Relaxed structures: I-42d SiO2(110) on P-421m BaTe3(001)

5 cells of SiO2(110) on 2 of BaTe3(001), with [3-3-1] along [110]; the film is strained by +3.2% and −2.3% in the plane and +0.4% along its normal. The learned potential PET-MAD placed the film on the substrate, for up to three pairs of terminations. DFT then relaxed up to 6 Å on each side of the interface, with the rest of the substrate held and the rest of the film rigid, and the same atoms of each slab alone.

The strained slab of I-42d SiO2(110) alone (110 O and 55 Si atoms), relaxed in r2SCAN+rVV10:
165
Lattice="7.9709 7.9709 0 -7.9709 7.9709 0 0 0 33.6" pbc="T T F"
O 4.462 11.229 7.106
O 5.845 6.417 7.16
Si -3.533 3.816 8.512
Si 6.085 7.064 8.508
O -3.308 9.27 8.674
O -0.25 15.613 8.73
O -4.554 5.086 8.893
O 1.437 1.867 8.971
O -2.058 4.57 9.01
O -0.03 6.574 8.966
O -1.427 11.424 9.008
Si -6.879 8.278 9.1
O 5.286 8.39 9.059
Si -2.003 9.93 9.059
Si -0.781 5.241 9.526
O -5.699 7.385 9.632
O 5.977 6.023 9.84
O -0.833 9.053 9.78
O 4.22 10.745 9.809
O 0.386 4.237 9.994
Si -5.144 5.896 10.098
Si -0.291 7.62 10.185
Si 4.535 9.217 10.18
Si -1.851 12.465 10.207
Si 1.066 2.799 10.274
O 3.201 8.417 10.681
O -3.175 11.662 10.744
O -1.436 6.517 10.844
O 1.605 13.098 10.804
O 0.003 1.783 10.954
O 2.328 2.982 11.235
O -4.035 6.186 11.261
O 0.808 7.702 11.319
O -0.809 12.339 11.45
O 5.442 9.236 11.561
Si 2.19 8.33 11.909
Si -4.277 11.509 11.893
Si -2.704 6.672 11.966
Si 0.523 13.059 11.984
Si -1.163 1.871 12.083
O -1.273 3.443 12.478
O 3.474 5.002 12.502
O -2.813 8.19 12.488
O 1.899 9.805 12.489
O 0.286 14.599 12.465
O 2.629 7.37 13.138
O -3.81 10.516 13.085
O -2.245 5.77 13.204
O 1.04 12.186 13.243
O -0.618 1.036 13.34
Si -1.897 4.281 13.705
Si 2.885 5.875 13.705
Si -3.491 9.064 13.705
Si 1.291 10.658 13.705
Si -0.303 15.441 13.705
O -3.251 3.559 14.205
O 1.531 5.154 14.205
O 6.314 6.748 14.205
O -4.845 8.342 14.205
O -0.063 9.936 14.205
O -0.86 4.358 14.939
O 3.922 5.952 14.939
O -7.237 7.546 14.939
O -2.454 9.14 14.939
O 2.328 10.735 14.939
Si 0.494 5.079 15.439
Si 5.277 6.673 15.439
Si -5.882 8.267 15.439
Si -1.1 9.861 15.439
Si 3.683 11.456 15.439
O -4.514 5 15.947
O 0.268 6.594 15.947
O 5.051 8.188 15.947
O -6.108 9.782 15.947
O -1.326 11.376 15.947
O 1.062 4.202 16.668
O -5.314 7.39 16.668
O -0.532 8.984 16.668
O 4.251 10.578 16.668
O -2.126 13.767 16.668
Si 1.291 2.687 17.175
Si -5.086 5.875 17.175
Si -0.303 7.47 17.175
Si 4.479 9.064 17.175
Si -1.897 12.252 17.175
O -0.063 1.965 17.675
O -1.657 6.748 17.675
O 3.126 8.342 17.675
O -3.251 11.53 17.675
O 1.531 13.124 17.675
O 2.328 2.764 18.409
O -4.049 5.952 18.409
O 0.734 7.546 18.409
O 5.516 9.14 18.409
O -0.86 12.329 18.409
Si -1.1 1.891 18.909
Si -2.694 6.673 18.909
Si 2.088 8.267 18.909
Si -4.288 11.456 18.909
Si 0.494 13.05 18.909
O -1.326 3.405 19.416
O 3.457 5 19.416
O -2.92 8.188 19.416
O 1.863 9.782 19.416
O 0.269 14.565 19.416
O -0.532 1.013 20.137
O -2.126 5.796 20.137
O 2.657 7.39 20.137
O -3.72 10.578 20.137
O 1.062 12.173 20.137
Si -1.897 4.281 20.645
Si 2.885 5.875 20.645
Si -3.491 9.064 20.645
Si 1.291 10.658 20.645
Si -0.303 15.441 20.645
O -3.251 3.559 21.144
O 1.531 5.154 21.144
O 6.314 6.748 21.144
O -4.845 8.342 21.144
O -0.063 9.936 21.144
O -0.858 4.342 21.881
O 3.925 5.936 21.881
O -7.234 7.53 21.881
O -2.452 9.124 21.881
O 2.331 10.719 21.881
Si 0.497 5.066 22.379
Si 5.279 6.66 22.379
Si -5.88 8.254 22.379
Si -1.098 9.848 22.379
Si 3.685 11.443 22.379
O -4.541 4.969 22.917
O 0.241 6.563 22.917
O 5.024 8.158 22.917
O -6.135 9.752 22.917
O -1.353 11.346 22.917
O 1.097 4.194 23.596
O -5.28 7.383 23.596
O -0.497 8.977 23.596
O 4.285 10.571 23.596
O -2.091 13.759 23.596
Si 1.307 2.687 24.137
Si -5.069 5.875 24.137
Si -0.287 7.47 24.137
Si 4.496 9.064 24.137
Si -1.881 12.252 24.137
O -0.062 2.02 24.674
O -1.657 6.802 24.674
O 3.126 8.396 24.674
O -3.251 11.585 24.674
O 1.532 13.179 24.674
O 2.385 2.799 25.337
O -3.991 5.987 25.337
O 0.791 7.582 25.337
O 5.574 9.176 25.337
O -0.803 12.364 25.337
Si -1.294 2.327 25.665
Si 3.488 3.921 25.665
Si -2.889 7.11 25.665
Si 1.894 8.704 25.665
Si 0.3 13.486 25.665
O -1.399 3.511 26.595
O 3.384 5.105 26.595
O -2.993 8.293 26.595
O 1.79 9.888 26.595
O 0.196 14.67 26.595
